Relaxed structures from a DFT study of an O vacancy near the interface of amorphous Al2O3 on amorphous InGaZn4O7

They can include metastable forms and reference structures, such as a clean host or a free molecule. Learned potentials proposed many of the starting structures, and made any amorphous part.

A reaction's end (Al52Ga11H2In11O154Zn44), relaxed in r2SCAN:
274
Lattice="11 0 0 0 11 0 0 0 25.5228" pbc="T T T"
Al 3.617 1.358 0.052
Zn 3.565 4.404 0.055
Zn 0.545 1.336 0.201
O 5.513 3.901 0.176
O 8.555 7.758 0.177
Al 10.676 4.585 0.356
Zn 2.244 6.97 0.373
Zn 10.508 7.909 0.449
Zn 5.079 8.639 0.383
Ga 6.639 0.504 0.525
O 7.001 9.735 0.584
In 7.552 5.82 0.672
O 3.198 8.848 0.793
Zn 8.605 2.308 1.433
O 2.973 5.606 1.446
O 5.99 7.204 1.436
O 3.945 1.866 1.713
O 10.408 1.552 1.827
O 6.864 1.366 2.132
O 7.739 3.982 2.064
O 10.835 4.473 2.144
O 0.849 7.606 2.099
In 7.73 8.454 2.126
In 5.685 3.19 2.28
Zn 4.445 6.518 2.392
Zn 1.332 5.703 2.581
O 8.656 6.59 2.559
Zn 2.345 8.893 2.62
Zn 10.693 10.892 2.791
O 9.525 9.355 2.959
O 1.65 10.669 3.044
Ga 3.031 0.945 3.053
Zn 0.299 2.774 3.167
O 4.826 4.859 3.314
Zn 10.456 7.672 3.533
In 8.897 4.813 3.648
O 3.768 7.911 3.622
O 6.939 9.616 3.638
O 2.128 2.418 3.793
O 4.376 10.983 3.839
Zn 6.288 0.638 3.872
O 5.486 2.509 4.386
Zn 5.254 8.961 4.411
O 1.916 5.465 4.45
Ga 8.626 10.024 4.604
O 10.149 3.354 4.697
In 3.38 3.831 4.666
O 10.268 0.165 4.79
Zn 5.708 5.722 4.819
O 0.878 8.363 4.865
O 9.903 6.304 5.025
Zn 2.57 7.307 5.069
Zn 1.011 10.304 5.167
O 7.528 5 5.295
O 7.661 0.449 5.372
O 6.322 7.379 5.485
Zn 4.267 0.488 5.729
In 0.325 4.819 5.729
O 8.871 8.644 5.803
Zn 9.397 1.57 5.926
Ga 8.079 6.861 5.906
O 4.609 4.647 6.083
O 2.416 0.175 6.196
In 6.412 3.229 6.196
O 5.111 9.762 6.186
O 1.756 3.509 6.585
In 10.693 7.952 6.611
O 3.22 7.756 6.823
Zn 6.651 10.808 6.938
Zn 1.458 1.581 6.986
O 5.362 1.449 7.052
O 8.169 2.475 7.166
Zn 5.293 8.143 7.163
O 0.504 6.146 7.408
O 0.724 9.469 7.516
Zn 2.745 9.588 7.492
O 10.66 1.458 7.607
O 8.697 6.889 7.732
Zn 4.64 5.123 7.964
O 6.193 4.032 8.23
Zn 2.266 6.788 8.17
Ga 1.886 3.758 8.44
O 5.61 6.771 8.417
O 6.758 9.678 8.487
Zn 4.224 1.171 8.605
Zn 9.665 2.862 8.564
Zn 0.006 10.83 8.669
Zn 6.963 2.347 8.799
Zn 7.257 5.618 8.844
O 2.512 2.066 8.853
Zn 10.186 5.714 8.933
O 2.99 5.093 8.952
O 3.85 10.27 8.977
In 8.297 8.487 9.172
O 0.331 3.976 9.374
O 8.732 4.477 9.37
O 9.471 10.128 9.72
O 2.309 7.722 9.807
O 5.66 1.437 9.966
O 8.518 2.056 10.105
Zn 5.667 10.209 10.119
O 10.369 7.144 10.238
Zn 5.402 7.218 10.295
O 1.146 10.931 10.276
O 7.439 7.07 10.449
In 2.831 9.554 10.739
Ga 8.51 0.372 10.825
H 4.764 5.787 10.835
In 2.139 1.658 10.966
Zn 3.348 5.078 10.995
Ga 1.031 7.241 11.014
Ga 8.388 3.701 11.141
Zn 0.388 4.375 11.342
O 4.747 8.701 11.302
Ga 5.379 2.551 11.398
O 3.644 3.188 11.437
Zn 10.745 9.953 11.41
O 7.12 10.386 11.401
O 6.577 3.989 11.462
Zn 8.924 6.952 11.749
O 3.491 0.271 11.815
O 9.606 4.944 11.842
O 1.708 5.749 11.981
O 1.174 8.773 12.026
O 0.704 2.643 12.126
O 9.729 0.395 12.197
O 9.413 8.652 12.653
O 8.467 2.648 12.905
Zn 6.51 5.316 12.944
O 5.614 1.666 13.124
Ga 10.186 1.954 13.107
H 5.159 6.157 13.051
Zn 4.894 7.804 13.06
Zn 7.793 9.644 13.055
Al 4.126 0.542 13.41
O 8.088 6.258 13.651
Zn 0.038 8.581 13.69
Zn 9.737 5.285 13.789
O 3.062 7.548 13.847
Al 2.056 6.087 14.029
Ga 7.136 2.362 14.141
Zn 1.567 2.728 14.124
Zn 4.345 3.251 14.125
O 6.464 8.42 14.149
O 2.761 4.442 14.228
O 0.272 6.677 14.221
O 3.175 1.674 14.261
O 4.281 10.004 14.343
O 0.216 1.245 14.397
O 10.593 3.742 14.403
O 6.25 4.016 14.424
O 7.238 10.764 14.614
O 1.28 9.629 14.816
Al 2.907 8.928 14.927
Al 7.646 7.347 14.998
Al 5.844 9.825 15.277
Al 0.408 0.004 15.54
O 7.86 1.93 15.811
O 9.13 7.822 15.867
Al 8.182 0.223 16.011
O 4.377 5.693 16.029
O 1.86 6.035 15.991
O 9.749 10.43 15.963
Al 10.791 3.789 16.128
Al 5.937 4.797 16.088
Al 0.214 6.739 16.055
O 4.578 3.245 16.182
Al 2.985 4.444 16.159
O 6.843 6.412 16.231
O 1.521 3.266 16.272
O 5.353 0.185 16.58
O 10.148 5.435 16.609
O 3.231 8.435 16.581
O 6.436 8.945 16.718
O 0.944 0.537 17.049
O 7.421 4.195 17.034
Al 9.783 8.986 16.993
Al 4.852 1.799 17.14
O 0.385 8.22 17.076
O 9.884 2.89 17.273
Al 3.533 6.5 17.415
Al 1.636 2.004 17.54
Al 7.985 2.566 17.557
Al 8.595 5.397 17.567
O 7.77 0.046 17.752
Al 6.446 7.483 17.801
Al 1.975 8.681 17.824
O 3.078 4.745 17.947
O 3.301 1.545 17.967
Al 6.114 10.273 18.003
O 6.184 2.357 18.224
O 5.052 6.568 18.44
O 7.81 6.63 18.581
O 2.454 7.225 18.635
O 9.506 9.449 18.687
O 1.115 2.942 18.944
O 2.241 10.051 18.858
O 8.804 1.93 19.126
Al 10.223 3.095 19.124
O 9.202 4.603 19.122
O 5.986 8.838 19.088
O 5.112 0.158 19.348
Al 8.961 0.164 19.262
Al 3.349 0.359 19.278
Al 2.52 4.193 19.498
Al 5.758 3.113 19.741
O 3.957 3.117 20.12
O 6.47 4.709 20.07
O 1.145 5.309 20.075
Al 5.202 5.945 20.087
Al 10.018 8.517 20.084
Al 8.195 5.642 20.169
O 0.743 8.421 20.172
O 10.691 0.27 20.28
Al 2.035 6.977 20.34
Al 1.198 10.154 20.439
O 9.353 7.007 20.49
O 3.58 5.593 20.647
Al 5.047 8.657 20.582
O 7.769 10.819 20.572
O 2.46 0.433 20.814
Al 6.121 0.36 20.89
O 10.545 3.048 20.963
O 3.317 8.351 20.994
O 5.922 2.086 21.171
O 5.861 7.171 21.2
Al 0.576 4.388 21.437
Al 10.752 1.447 21.688
O 9.532 9.203 21.664
O 5.303 9.997 21.676
Al 4.268 2.641 21.862
O 8.37 5.563 22.043
O 2.189 3.777 22.057
O 1.835 6.649 22.151
Al 9.032 7.309 22.21
Al 8.414 10.496 22.244
O 0.958 10.08 22.383
O 9.24 1.143 22.541
Al 3.288 5.347 22.52
Al 2.356 0.33 22.604
O 3.97 1.159 22.79
O 4.716 4.096 22.826
Al 2.975 8.08 22.764
O 6.841 0.332 23.005
O 1.073 1.627 22.954
O 10.787 4.83 22.977
O 7.633 7.956 23.015
Al 5.976 7.23 23.093
O 4.212 6.839 23.175
O 10.436 7.505 23.298
O 7.552 3.389 23.408
Al 8.955 4.591 23.353
Al 10.619 9.322 23.392
Al 5.071 10.572 23.402
O 3.261 9.856 23.506
Al 7.9 1.671 23.564
Al 0.818 6.366 23.672
Al 1.647 3.276 23.787
O 8.967 9.96 23.914
Al 6.039 4.228 24.011
O 2.28 5.103 24.104
O 5.752 8.876 24.105
O 6.536 5.891 24.219
O 1.935 7.877 24.238
Al 7.7 8.9 24.567
O 3.024 2.748 24.769
Al 2.117 9.579 25.024
O 5.045 0.419 25.099
O 0.393 3.168 25.116
O 9.068 4.74 25.136
O 0.294 9.549 25.109
O 8.009 1.483 25.29
O 0.339 6.152 25.441
O 2.172 0.331 25.515
